Relaxed crystal structures

La (Fm-3m), relaxed in r2SCAN+rVV10:
{"group": "Fm-3m", "cell": {"a": 5.222}, "sites": [["La", "4a", 0, 0, 0]]}

La2Te3 (Fddd), relaxed in r2SCAN+rVV10:
{"group": "Fddd", "origin": 2, "cell": {"a": 12.903, "b": 9.223, "c": 27.523}, "sites": [["La", "16g", 0.125, 0.125, 0.0408], ["La", "16g", 0.125, 0.125, 0.3779], ["Te", "16f", 0.125, 0.369, 0.125], ["Te", "32h", 0.1243, 0.3821, 0.4565]]}

CsLaTe2 (Pmmn), relaxed in r2SCAN+rVV10:
{"group": "Pmmn", "origin": 2, "cell": {"a": 4.68, "b": 6.828, "c": 10.674}, "sites": [["Cs", "2a", 0.25, 0.25, 0.097], ["La", "2a", 0.25, 0.25, 0.6097], ["Te", "2b", 0.25, 0.75, 0.6037], ["Te", "2b", 0.25, 0.75, 0.1934]]}

CsLaTe2 (C2/m), relaxed in r2SCAN+rVV10:
{"group": "C2/m", "cell": {"a": 20.976, "b": 4.696, "c": 10.539, "beta": 100.3}, "sites": [["La", "2a", 0, 0, 0], ["La", "4i", 0.6727, 0, 0.8506], ["Cs", "2c", 0, 0, 0.5], ["Cs", "4i", 0.6576, 0, 0.3587], ["Te", "4i", 0.5154, 0, 0.799], ["Te", "4i", 0.164, 0, 0.0669], ["Te", "4i", 0.1716, 0, 0.6503]]}

CsLaTe2 (C2/m), relaxed in r2SCAN+rVV10:
{"group": "C2/m", "cell": {"a": 34.483, "b": 4.69, "c": 10.591, "beta": 95.92}, "sites": [["La", "2a", 0, 0, 0], ["La", "4i", 0.6037, 0, 0.8239], ["La", "4i", 0.1991, 0, 0.0907], ["Cs", "2c", 0, 0, 0.5], ["Cs", "4i", 0.595, 0, 0.3321], ["Cs", "4i", 0.2028, 0, 0.5774], ["Te", "4i", 0.509, 0, 0.7974], ["Te", "4i", 0.0996, 0, 0.0404], ["Te", "4i", 0.1019, 0, 0.6239], ["Te", "4i", 0.7021, 0, 0.8762], ["Te", "4i", 0.6969, 0, 0.2873]]}

Cs2La3BiTe4 (Immm), relaxed in r2SCAN+rVV10:
{"group": "Immm", "cell": {"a": 4.684, "b": 6.77, "c": 26.13}, "sites": [["Cs", "4i", 0, 0, 0.2107], ["La", "2a", 0, 0, 0], ["La", "4i", 0, 0, 0.4092], ["Te", "4j", 0.5, 0, 0.0861], ["Te", "4j", 0.5, 0, 0.3291], ["Bi", "2d", 0.5, 0, 0.5]]}

Cs2La3BiTe4 (Cmmm), relaxed in r2SCAN+rVV10:
{"group": "Cmmm", "cell": {"a": 6.49, "b": 27.629, "c": 4.573}, "sites": [["Cs", "4i", 0, 0.2884, 0], ["La", "2c", 0.5, 0, 0.5], ["La", "4i", 0, 0.0904, 0], ["Bi", "2d", 0, 0, 0.5], ["Te", "4i", 0, 0.4192, 0], ["Te", "4j", 0, 0.172, 0.5]]}

CsLaTe2 (Cmcm), relaxed in r2SCAN+rVV10:
{"group": "Cmcm", "cell": {"a": 4.543, "b": 23.075, "c": 6.387}, "sites": [["Cs", "4c", 0, 0.5496, 0.25], ["La", "4c", 0, 0.3111, 0.25], ["Te", "4c", 0, 0.7107, 0.25], ["Te", "4c", 0, 0.9094, 0.25]]}
